Relaxed surfaces of WFe3P2 (Pmn21)

Miller indices refer to the conventional cell with roughly a = 3.5 Å, b = 5.9 Å, c = 6.7 Å. A slab's termination, or an adsorbate's site, needn't be the most stable one. Unless it was free, the lattice is the bulk crystal's, which may come from another functional.

A (110) slab (48 Fe, 32 P and 16 W atoms), relaxed in r2SCAN:
96
Lattice="6.6816 0 0 0 13.748 0 0 0 26.7023" pbc="T T F"
Fe 5.492 0.335 7.67
Fe 3.005 1.17 7.674
Fe 5.492 7.209 7.67
Fe 3.005 8.044 7.674
P 0.754 1.508 7.903
P 5.829 4.921 7.867
P 0.754 8.382 7.903
P 5.829 11.795 7.867
Fe 3.684 5.671 8.308
Fe 3.684 12.545 8.308
W 4.56 3.104 8.916
W 1.044 6.142 8.88
W 4.56 9.978 8.916
W 1.044 13.016 8.88
Fe 0.5 3.488 9.008
Fe 0.5 10.362 9.008
P 4.168 0.696 9.494
P 4.168 7.57 9.494
P 2.556 4.219 9.569
P 2.556 11.093 9.569
Fe 6.285 1.282 9.908
Fe 6.285 8.156 9.908
Fe 2.203 1.914 10.29
Fe 5.522 5.543 10.345
Fe 2.203 8.788 10.29
Fe 5.522 12.417 10.345
Fe 2.959 6.24 10.764
Fe 2.959 13.114 10.764
P 5.845 3.187 11.018
P 5.845 10.061 11.018
P 0.853 6.855 11.19
P 0.853 13.729 11.19
Fe 3.782 3.846 11.415
Fe 3.782 10.72 11.415
W 1.135 4.419 11.64
W 1.135 11.293 11.64
W 4.443 1.228 11.903
W 4.443 8.102 11.903
Fe 0.412 1.833 12.283
Fe 0.412 8.707 12.283
P 4.191 5.675 12.553
P 4.191 12.549 12.553
P 2.5 2.506 12.656
P 2.5 9.38 12.656
Fe 6.247 6.294 12.894
Fe 6.247 13.168 12.894
Fe 2.214 0.079 13.28
Fe 2.214 6.953 13.28
Fe 5.555 3.735 13.422
Fe 5.555 10.609 13.422
Fe 2.907 4.393 13.808
Fe 2.907 11.267 13.808
P 5.841 1.307 14.047
P 5.841 8.181 14.047
P 0.85 5.012 14.149
P 0.85 11.886 14.149
Fe 3.753 1.98 14.419
Fe 3.753 8.854 14.419
W 1.102 2.585 14.799
W 1.102 9.459 14.799
W 4.476 6.268 15.062
W 4.476 13.142 15.062
Fe 0.442 6.841 15.287
Fe 0.442 13.715 15.287
P 4.194 3.832 15.512
P 4.194 10.706 15.512
P 2.505 0.626 15.685
P 2.505 7.5 15.685
Fe 6.3 4.447 15.939
Fe 6.3 11.321 15.939
Fe 5.544 1.9 16.412
Fe 2.181 5.144 16.358
Fe 5.544 8.774 16.412
Fe 2.181 12.018 16.358
Fe 2.944 2.531 16.794
Fe 2.944 9.405 16.794
P 5.897 6.468 17.133
P 5.897 13.342 17.133
P 0.828 3.118 17.208
P 0.828 9.991 17.208
Fe 3.841 0.325 17.694
Fe 3.841 7.199 17.694
W 1.219 0.709 17.786
W 4.385 4.545 17.822
W 1.219 7.583 17.786
W 4.385 11.419 17.822
Fe 0.343 5.016 18.394
Fe 0.343 11.89 18.394
P 4.095 2.305 18.799
P 2.488 5.766 18.836
P 4.095 9.179 18.799
P 2.488 12.64 18.836
Fe 6.346 2.643 19.028
Fe 2.151 3.478 19.032
Fe 6.346 9.517 19.028
Fe 2.151 10.352 19.032

A (001) slab (24 Fe, 16 P and 8 W atoms), relaxed in r2SCAN with the first 20 atoms held:
48
Lattice="3.5237 0 0 0 11.8042 0 0 0 26.9947" pbc="T T F"
P 1.762 5.752 11.01
P 1.762 11.654 11.01
Fe 1.762 3.523 11.418
Fe 1.762 9.425 11.418
Fe 0 5.243 12.264
Fe 0 11.145 12.264
P 0 3.105 12.683
P 0 9.007 12.683
W 1.762 1.326 12.943
W 1.762 7.228 12.943
Fe 1.762 4.29 14.052
Fe 1.762 10.192 14.052
P 0 0.15 14.35
P 0 6.052 14.35
Fe 0 2.379 14.758
Fe 0 8.281 14.758
Fe 1.762 0.659 15.605
Fe 1.762 6.561 15.605
P 1.762 2.797 16.024
P 1.762 8.7 16.024
P 0 5.86 7.322
P 0 11.762 7.322
Fe 1.762 4.376 7.639
Fe 1.762 10.278 7.639
Fe 0 2.193 8.042
Fe 0 8.095 8.042
Fe 1.762 0.66 8.791
Fe 1.762 6.562 8.791
P 1.762 2.857 9.335
P 1.762 8.759 9.335
W 0 4.658 9.564
W 0 10.56 9.564
Fe 0 1.589 10.718
Fe 0 7.491 10.718
W 0 4.584 16.31
W 0 10.486 16.31
Fe 0 1.599 17.425
Fe 0 7.501 17.425
P 1.762 5.74 17.654
P 1.762 11.642 17.654
Fe 1.762 3.485 18.212
Fe 1.762 9.387 18.212
Fe 0 5.154 19.19
Fe 0 11.057 19.19
W 1.762 1.278 19.514
W 1.762 7.18 19.514
P 0 2.949 19.767
P 0 8.852 19.767

A (011) slab (36 Fe, 24 P and 12 W atoms), relaxed in r2SCAN with the first 24 atoms held:
72
Lattice="3.5237 0 0 0 17.8301 0 0 0 26.7471" pbc="T T F"
P 1.762 1.784 11.844
W 0 8.866 11.793
P 1.762 10.699 11.844
W 0 17.781 11.793
W 1.762 4.21 12.018
W 1.762 13.125 12.018
Fe 0 6.268 12.43
Fe 0 15.183 12.43
P 1.762 7.493 12.955
P 1.762 16.408 12.955
Fe 0 2.387 13.056
Fe 0 11.302 13.056
Fe 1.762 0.613 13.785
P 0 4.486 13.831
Fe 1.762 9.528 13.785
P 0 13.401 13.831
Fe 1.762 5.763 14.28
Fe 1.762 14.678 14.28
Fe 0 7.734 14.749
Fe 0 16.649 14.749
P 0 1.285 14.936
P 0 10.2 14.936
Fe 1.762 3.096 14.954
Fe 1.762 12.011 14.954
P 1.762 5.564 7.073
P 1.762 14.479 7.073
W 0 3.807 7.516
W 0 12.722 7.516
Fe 0 1.019 7.745
Fe 0 9.934 7.745
W 1.762 7.931 7.804
W 1.762 16.846 7.804
P 1.762 2.336 8.263
P 1.762 11.251 8.263
Fe 0 6.184 8.551
Fe 0 15.1 8.551
Fe 1.762 4.469 9.278
Fe 1.762 13.384 9.278
P 0 8.313 9.416
P 0 17.228 9.416
Fe 1.762 0.785 9.853
Fe 1.762 9.7 9.853
Fe 0 2.663 10.226
Fe 0 11.578 10.226
Fe 1.762 6.964 10.548
Fe 1.762 15.879 10.548
P 0 5.169 10.555
P 0 14.084 10.555
W 0 4.989 16.213
P 1.762 6.814 16.217
W 0 13.904 16.213
P 1.762 15.729 16.217
W 1.762 0.32 16.49
W 1.762 9.235 16.49
Fe 0 2.352 16.855
Fe 0 11.267 16.855
P 1.762 3.557 17.345
P 1.762 12.472 17.345
Fe 0 7.403 17.567
Fe 0 16.318 17.567
Fe 1.762 5.646 18.246
Fe 1.762 14.561 18.246
P 0 0.645 18.409
P 0 9.56 18.409
Fe 1.762 1.885 18.77
Fe 1.762 10.8 18.77
Fe 0 3.957 18.967
Fe 0 12.873 18.967
Fe 1.762 8.072 19.098
Fe 1.762 16.987 19.098
P 0 6.291 19.607
P 0 15.206 19.607

A (111) slab (48 Fe, 32 P and 16 W atoms), relaxed in r2SCAN with the first 36 atoms held:
96
Lattice="7.5538 0 0 3.2875 13.3491 0 0 0 25.6211" pbc="T T F"
W 8.531 6.151 10.781
W 10.175 12.825 10.781
Fe 7.109 3.816 10.952
Fe 8.753 10.49 10.952
Fe 5.538 1.751 11.177
Fe 7.182 8.426 11.177
Fe 5.735 6.162 11.372
Fe 7.379 12.837 11.372
Fe 3.332 4.981 11.567
Fe 4.976 11.656 11.567
P 5.177 3.812 12.05
P 6.821 10.486 12.05
P 1.4 4.077 12.19
P 3.044 10.751 12.19
W 3.111 2.351 12.299
W 4.754 9.025 12.299
Fe 7.868 1.856 12.622
Fe 9.512 8.531 12.622
P 2.059 0.106 12.739
P 3.703 6.781 12.739
P 5.836 0.378 12.882
P 7.48 7.053 12.882
Fe 1.761 5.959 13.399
Fe 3.405 12.634 13.399
W 6.887 4.695 13.537
W 8.531 11.37 13.537
Fe 5.465 2.36 13.708
Fe 7.109 9.035 13.708
Fe 3.894 0.296 13.933
Fe 5.538 6.97 13.933
Fe 4.091 4.707 14.128
Fe 5.735 11.381 14.128
Fe 1.688 3.526 14.323
Fe 3.332 10.2 14.323
P 3.533 2.356 14.806
P 5.177 9.031 14.806
P 1.554 3.023 7.286
P 3.198 9.698 7.286
Fe 3.661 2.207 7.784
Fe 5.304 8.881 7.784
Fe 8.784 5.251 8.099
Fe 10.428 11.925 8.099
W 0.869 0.898 8.267
Fe 7.083 3.155 8.341
W 2.513 7.573 8.267
Fe 8.727 9.83 8.341
Fe 5.69 0.861 8.742
Fe 7.334 7.535 8.742
Fe 4.976 6.472 8.788
Fe 6.619 13.147 8.788
P 6.785 5.234 9.157
P 8.429 11.908 9.157
P 3.093 5.423 9.379
P 4.736 12.098 9.379
W 4.815 3.763 9.569
W 6.459 10.438 9.569
Fe 1.95 3.373 9.792
Fe 3.593 10.048 9.792
P 3.691 1.609 9.98
P 5.334 8.284 9.98
P 7.493 1.854 10.203
P 9.137 8.529 10.203
Fe 1.788 0.714 10.607
Fe 3.432 7.388 10.607
P 7.316 2.581 14.909
P 8.96 9.255 14.909
W 1.46 0.895 15.207
W 3.104 7.57 15.207
Fe 6.211 0.418 15.408
Fe 7.855 7.093 15.408
P 2.094 5.308 15.456
P 3.738 11.982 15.456
P 5.843 5.573 15.606
P 7.487 12.248 15.606
Fe 7.661 4.423 16.135
Fe 9.304 11.098 16.135
W 5.276 3.188 16.264
W 6.92 9.862 16.264
Fe 3.803 0.946 16.559
Fe 5.447 7.62 16.559
Fe 4.009 5.366 16.828
Fe 5.653 12.041 16.828
Fe 2.405 3.223 16.893
Fe 4.049 9.898 16.893
Fe 7.695 2.259 17.309
Fe 9.338 8.934 17.309
W 1.568 6.211 17.546
W 3.212 12.885 17.546
P 1.928 0.857 17.742
P 5.714 1.232 17.724
P 3.572 7.532 17.742
P 7.358 7.907 17.724
Fe 6.445 5.708 17.895
Fe 8.089 12.383 17.895
P 8.147 4.205 18.439
P 9.791 10.879 18.439

A (010) slab (12 Fe, 8 P and 4 W atoms, net moment 1.1 μB), relaxed in r2SCAN with the first 10 atoms held:
24
Lattice="3.5237 0 0 0 6.6816 0 0 0 26.2579" pbc="T T F"
Fe 1.762 2.92 11.075
P 0 4.186 11.493
P 1.762 0.845 11.8
Fe 0 6.261 12.218
Fe 0 2.213 12.986
W 1.762 4.446 13.272
Fe 1.762 0.426 13.939
P 0 5.853 14.448
P 1.762 2.512 14.748
Fe 0 3.767 15.257
W 1.762 4.543 7.503
Fe 1.762 0.446 8.198
P 0 5.789 8.413
P 1.762 2.572 8.796
Fe 0 3.745 9.378
W 0 1.109 9.982
Fe 1.762 5.554 10.284
W 0 1.102 15.952
Fe 1.762 5.587 16.279
Fe 1.762 2.951 16.946
P 0 4.25 17.468
P 1.762 0.901 18.028
Fe 0 6.317 18.05
Fe 0 2.215 18.394

A (101) slab (48 Fe, 32 P and 16 W atoms), relaxed in r2SCAN with the first 32 atoms held:
96
Lattice="7.5538 0 0 0 11.8042 0 0 0 26.4298" pbc="T T F"
W 5.244 1.326 11.389
W 1.467 4.576 11.389
W 5.244 7.228 11.389
W 1.467 10.479 11.389
Fe 2.447 1.612 11.906
Fe 6.224 4.29 11.906
Fe 2.447 7.514 11.906
Fe 6.224 10.192 11.906
Fe 0.044 0.659 12.631
Fe 3.821 5.243 12.631
Fe 0.044 6.561 12.631
Fe 3.821 11.145 12.631
P 0.415 2.797 12.826
P 4.192 3.105 12.826
P 0.415 8.7 12.826
P 4.192 9.007 12.826
P 5.667 0.15 13.604
P 1.89 5.752 13.604
P 5.667 6.052 13.604
P 1.89 11.654 13.604
Fe 6.027 2.379 13.794
Fe 2.251 3.523 13.794
Fe 6.027 8.281 13.794
Fe 2.251 9.425 13.794
W 3.6 1.326 14.506
W 7.377 4.576 14.506
W 3.6 7.228 14.506
W 7.377 10.479 14.506
Fe 0.803 1.612 15.023
Fe 4.58 4.29 15.023
Fe 0.803 7.514 15.023
Fe 4.58 10.192 15.023
P 1.216 0.035 7.372
P 1.216 5.937 7.372
P 4.993 5.867 7.372
P 4.993 11.769 7.372
Fe 2.006 2.266 7.509
Fe 5.783 3.636 7.509
Fe 2.006 8.168 7.509
Fe 5.783 9.539 7.509
W 6.873 1.236 8.34
W 3.096 4.666 8.34
W 6.873 7.138 8.34
W 3.096 10.568 8.34
Fe 4.108 1.598 8.821
Fe 0.331 4.304 8.821
Fe 4.108 7.5 8.821
Fe 0.331 10.206 8.821
Fe 1.693 0.641 9.514
Fe 5.47 5.261 9.514
Fe 1.693 6.544 9.514
Fe 5.47 11.163 9.514
P 2.068 2.793 9.663
P 5.845 3.109 9.663
P 2.068 8.695 9.663
P 5.845 9.011 9.663
P 7.31 0.131 10.511
P 3.533 5.771 10.511
P 7.31 6.033 10.511
P 3.533 11.673 10.511
Fe 0.123 2.376 10.645
Fe 3.9 3.526 10.645
Fe 0.123 8.278 10.645
Fe 3.9 9.428 10.645
Fe 5.965 0.679 15.735
Fe 2.188 5.223 15.735
Fe 5.965 6.581 15.735
Fe 2.188 11.125 15.735
P 6.322 2.813 15.952
P 2.545 3.089 15.952
P 6.322 8.716 15.952
P 2.545 8.991 15.952
P 4.035 0.133 16.688
P 0.258 5.769 16.688
P 4.035 6.035 16.688
P 0.258 11.671 16.688
Fe 4.376 2.368 16.977
Fe 0.6 3.535 16.977
Fe 4.376 8.27 16.977
Fe 0.6 9.437 16.977
W 1.978 1.308 17.603
W 5.755 4.594 17.603
W 1.978 7.21 17.603
W 5.755 10.497 17.603
Fe 6.782 1.432 18.205
Fe 3.006 4.47 18.205
Fe 6.782 7.334 18.205
Fe 3.006 10.373 18.205
Fe 4.233 0.793 18.919
Fe 0.456 5.109 18.919
Fe 4.233 6.695 18.919
Fe 0.456 11.011 18.919
P 0.944 2.833 19.144
P 4.721 3.069 19.144
P 0.944 8.735 19.144
P 4.721 8.971 19.144

A (021) slab (48 Fe, 32 P and 16 W atoms), relaxed in r2SCAN with the first 40 atoms held:
96
Lattice="3.5237 0 0 0 29.217 0 0 0 24.7543" pbc="T T F"
W 1.762 10.714 10.3
W 1.762 25.323 10.3
Fe 1.762 1.71 10.373
Fe 1.762 16.318 10.373
Fe 1.762 4.429 10.736
Fe 1.762 19.038 10.736
P 1.762 8.35 10.868
P 1.762 22.958 10.868
P 0 2.699 11.267
P 0 17.307 11.267
W 0 6.587 11.376
W 0 21.196 11.376
Fe 0 0.291 11.836
Fe 0 9.292 11.841
Fe 0 14.9 11.836
Fe 0 23.9 11.841
P 0 11.527 11.944
P 0 26.135 11.944
Fe 1.762 12.88 11.985
Fe 1.762 27.488 11.985
Fe 0 4.304 12.769
Fe 0 18.913 12.769
P 1.762 5.631 12.898
P 1.762 20.239 12.898
W 1.762 2.218 12.999
W 1.762 16.826 12.999
Fe 1.762 7.822 13.073
Fe 1.762 22.43 13.073
Fe 1.762 10.541 13.435
Fe 1.762 25.15 13.435
P 1.762 14.462 13.568
P 1.762 29.07 13.568
P 0 8.811 13.967
P 0 23.419 13.967
W 0 12.699 14.075
W 0 27.308 14.075
Fe 0 0.795 14.54
Fe 0 6.403 14.535
Fe 0 15.403 14.54
Fe 0 21.012 14.535
P 1.762 8.034 7.223
P 1.762 22.642 7.223
Fe 0 6.528 7.286
Fe 0 21.136 7.286
P 1.762 2.005 7.823
Fe 1.762 10.198 7.818
P 1.762 16.613 7.823
Fe 1.762 24.807 7.818
W 1.762 4.489 7.88
W 1.762 19.097 7.88
Fe 1.762 12.96 8.243
Fe 1.762 27.569 8.243
P 0 11.487 8.394
P 0 26.096 8.394
W 0 0.484 8.738
W 0 15.092 8.738
Fe 0 8.827 8.95
Fe 0 23.436 8.95
Fe 0 3.018 9.072
Fe 0 17.626 9.072
Fe 1.762 6.841 9.229
Fe 1.762 21.449 9.229
P 0 5.309 9.307
P 0 19.918 9.307
Fe 0 12.791 10.158
P 1.762 14.101 10.196
Fe 0 27.399 10.158
P 1.762 28.71 10.196
P 0 3.038 14.622
P 0 17.646 14.622
Fe 1.762 4.383 14.651
Fe 1.762 18.992 14.651
Fe 0 10.402 15.473
Fe 0 25.01 15.473
P 1.762 11.741 15.58
P 1.762 26.35 15.58
W 1.762 8.31 15.752
Fe 1.762 13.978 15.819
W 1.762 22.919 15.752
Fe 1.762 28.587 15.819
Fe 1.762 2.035 16.124
Fe 1.762 16.644 16.124
P 1.762 5.766 16.457
P 1.762 20.375 16.457
W 0 4.153 16.665
W 0 18.761 16.665
P 0 0.479 16.848
P 0 15.088 16.848
Fe 0 12.647 17.017
Fe 0 27.255 17.017
Fe 0 6.912 17.094
Fe 0 21.52 17.094
P 0 9.123 17.449
Fe 1.762 10.617 17.43
P 0 23.732 17.449
Fe 1.762 25.226 17.43

A (012) slab (24 Fe, 16 P and 8 W atoms, net moment 1.3 μB), relaxed in r2SCAN with the first 19 atoms held:
48
Lattice="3.5237 0 0 0 13.564 0 0 0 26.0432" pbc="T T F"
W 0 2.682 10.76
P 0 8.055 11.259
P 0 11.441 11.258
P 1.762 1.006 11.41
P 1.762 4.398 11.405
Fe 1.762 9.761 11.865
Fe 1.762 12.502 12.099
W 1.762 6.635 12.361
Fe 0 4.573 12.748
Fe 1.762 2.659 12.859
Fe 0 0.648 13.185
Fe 0 8.446 13.422
W 0 11.11 13.667
P 0 2.919 14.166
P 0 6.305 14.165
P 1.762 9.433 14.317
P 1.762 12.826 14.313
Fe 1.762 4.624 14.773
Fe 1.762 7.366 15.006
Fe 0 10.862 7.659
Fe 0 4.951 7.866
W 0 7.866 7.912
P 1.762 6.217 8.124
P 1.762 9.597 8.131
P 0 2.672 8.253
P 0 13.11 8.275
Fe 1.762 1.174 8.993
Fe 1.762 3.959 9.142
W 1.762 11.803 9.457
Fe 1.762 7.802 9.832
Fe 0 9.736 9.789
Fe 0 5.71 10.249
Fe 0 0.009 10.516
W 1.762 1.506 15.294
Fe 0 12.974 15.646
Fe 1.762 11.086 15.731
Fe 0 9.165 16.09
Fe 0 3.391 16.408
W 0 6.036 16.649
P 1.762 7.816 17.12
P 0 1.052 17.197
P 0 11.465 17.308
Fe 1.762 13.044 17.476
P 1.762 4.473 17.565
Fe 1.762 2.292 17.751
W 1.762 10.01 18.075
Fe 0 8.115 18.742
Fe 1.762 6.338 18.793
